Relaxed surfaces of Rb3Tl3Bi2 (Cmcm)

Miller indices refer to the conventional cell with roughly a = 12.3 Å, b = 10.4 Å, c = 11.1 Å. A slab's termination, or an adsorbate's site, needn't be the most stable one. Unless it was free, the lattice is the bulk crystal's, which may come from another functional.

A (111) slab (8 Bi, 12 Rb and 12 Tl atoms), relaxed in r2SCAN:
32
Lattice="8.0806 0 0 1.2816 13.7284 0 0 0 27.9042" pbc="T T F"
Rb 2.135 5.219 8.36
Tl 4.385 2.501 8.783
Rb 5.944 8.114 9.168
Rb 0.966 0.803 9.302
Bi 6.815 4.225 9.419
Tl 8.415 11.013 9.384
Bi 3.432 10.922 9.551
Tl 2.34 8.223 10.387
Tl 4.688 5.249 11.419
Tl 6.445 2.133 11.698
Bi 3.373 2.491 11.746
Bi 8.067 9.264 12.023
Rb 5.948 12.506 12.106
Tl 2.285 11.257 12.389
Rb 0.82 5.477 12.594
Rb 4.579 8.254 13.606
Rb 0.939 0.656 14.299
Rb 4.697 3.433 15.31
Tl 4.514 11.382 15.516
Rb 8.932 10.132 15.798
Bi 6.813 13.374 15.881
Bi 2.145 6.419 16.158
Tl 7.154 6.777 16.206
Tl 0.829 3.662 16.486
Tl 3.177 0.687 17.517
Bi 3.367 11.717 18.353
Bi 6.783 4.685 18.485
Tl 6.465 11.625 18.52
Rb 4.551 8.107 18.602
Rb 7.655 0.796 18.736
Tl 1.132 6.41 19.121
Rb 3.383 3.691 19.545

A (110) slab (8 Bi, 12 Rb and 12 Tl atoms), relaxed in r2SCAN:
32
Lattice="8.0806 0 0 0 11.172 0 0 0 31.1272" pbc="T T F"
Tl 0.391 2.793 7.952
Bi 3.439 2.793 8.233
Rb 5.969 0.255 9.414
Rb 5.969 5.331 9.414
Tl 2.298 0.956 10.376
Tl 2.298 4.63 10.376
Rb 2.187 8.379 10.615
Bi 8.062 2.793 11.18
Bi 6.761 8.379 11.908
Tl 4.537 6.454 12.84
Tl 4.537 10.304 12.84
Rb 4.539 2.793 13.038
Rb 0.808 0.035 13.77
Rb 0.808 5.551 13.77
Bi 3.404 8.379 14.968
Tl 6.523 8.379 15.065
Tl 7.075 2.793 16.062
Bi 2.113 2.793 16.159
Rb 4.71 5.621 17.357
Rb 4.71 11.137 17.357
Rb 0.978 8.379 18.09
Tl 0.981 0.868 18.288
Tl 0.981 4.718 18.288
Bi 6.837 2.793 19.22
Bi 5.536 8.379 19.948
Rb 3.33 2.793 20.513
Tl 3.219 6.542 20.751
Tl 3.219 10.216 20.751
Rb 7.629 5.841 21.713
Rb 7.629 10.917 21.713
Bi 2.078 8.379 22.894
Tl 5.126 8.379 23.175

A (011) slab (12 Bi, 18 Rb and 18 Tl atoms), relaxed in r2SCAN:
48
Lattice="12.3006 0 0 0 15.3198 0 0 0 27.4219" pbc="T T F"
Tl 0 0.882 7.705
Tl 0 9.645 8.168
Tl 0 6.277 9.445
Rb 6.15 8.759 9.7
Bi 2.285 0.767 9.879
Bi 10.016 0.767 9.879
Bi 2.294 8.297 9.867
Bi 10.006 8.297 9.867
Rb 2.66 12.163 9.909
Rb 9.64 12.163 9.909
Rb 3.119 4.493 10.113
Rb 9.182 4.493 10.113
Rb 6.15 0.256 10.377
Tl 0 2.51 11.008
Tl 0 14.353 11.001
Tl 6.15 12.086 11.533
Tl 0 9.114 11.764
Tl 6.15 6.43 12.582
Tl 6.15 2.831 13.069
Rb 0 5.343 13.342
Bi 3.903 12.5 13.535
Bi 8.398 12.5 13.535
Rb 2.724 0.975 13.711
Rb 9.576 0.975 13.711
Rb 3.21 8.635 13.711
Rb 9.091 8.635 13.711
Bi 3.903 4.769 13.887
Bi 8.398 4.769 13.887
Rb 0 11.927 14.079
Tl 6.15 14.438 14.353
Tl 6.15 10.839 14.839
Tl 0 8.156 15.658
Tl 6.15 5.183 15.889
Tl 0 2.917 16.421
Tl 0 14.76 16.414
Rb 6.15 1.693 17.045
Rb 3.119 12.777 17.309
Rb 9.182 12.777 17.309
Bi 2.285 1.183 17.543
Bi 10.016 1.183 17.543
Rb 2.66 5.106 17.513
Rb 9.64 5.106 17.513
Bi 2.294 8.972 17.555
Bi 10.006 8.972 17.555
Rb 6.15 8.51 17.722
Tl 0 10.992 17.977
Tl 0 7.624 19.254
Tl 0 1.068 19.717

A (101) slab (12 Bi, 18 Rb and 18 Tl atoms), relaxed in r2SCAN:
48
Lattice="10.4824 0 0 0 16.6169 0 0 0 27.2149" pbc="T T F"
Bi 8.177 6.587 8.029
Bi 7.547 14.895 8.029
Tl 9.145 3.725 8.175
Tl 6.579 12.034 8.175
Tl 5.951 4.903 9.29
Tl 9.772 13.212 9.29
Rb 5.388 1.043 9.403
Rb 10.336 9.351 9.403
Rb 1.911 4.717 9.556
Rb 3.33 13.026 9.556
Rb 10.122 0.486 9.756
Rb 5.601 8.794 9.756
Bi 7.924 3.237 11.031
Tl 8.853 6.138 10.976
Bi 7.799 11.545 11.031
Tl 6.87 14.446 10.976
Bi 2.577 1.853 11.971
Bi 2.664 10.162 11.971
Tl 1.725 7.241 12.295
Tl 3.516 15.55 12.295
Rb 5.265 4.662 13.354
Rb 10.458 12.971 13.354
Tl 0.441 0.284 13.607
Rb 7.084 0.284 13.607
Tl 4.8 8.592 13.607
Rb 8.64 8.592 13.607
Rb 10.458 4.213 13.861
Rb 5.265 12.522 13.861
Tl 3.516 1.634 14.92
Tl 1.725 9.943 14.92
Bi 2.664 7.022 15.244
Bi 2.577 15.331 15.244
Tl 6.87 2.738 16.239
Bi 7.799 5.639 16.184
Tl 8.853 11.046 16.239
Bi 7.924 13.947 16.184
Rb 10.122 0.082 17.459
Rb 5.601 8.39 17.459
Rb 3.33 4.158 17.659
Rb 1.911 12.467 17.659
Rb 10.336 7.833 17.812
Rb 5.388 16.141 17.812
Tl 9.772 3.973 17.925
Tl 5.951 12.281 17.925
Tl 6.579 5.15 19.04
Tl 9.145 13.459 19.04
Bi 7.547 2.289 19.186
Bi 8.177 10.597 19.186
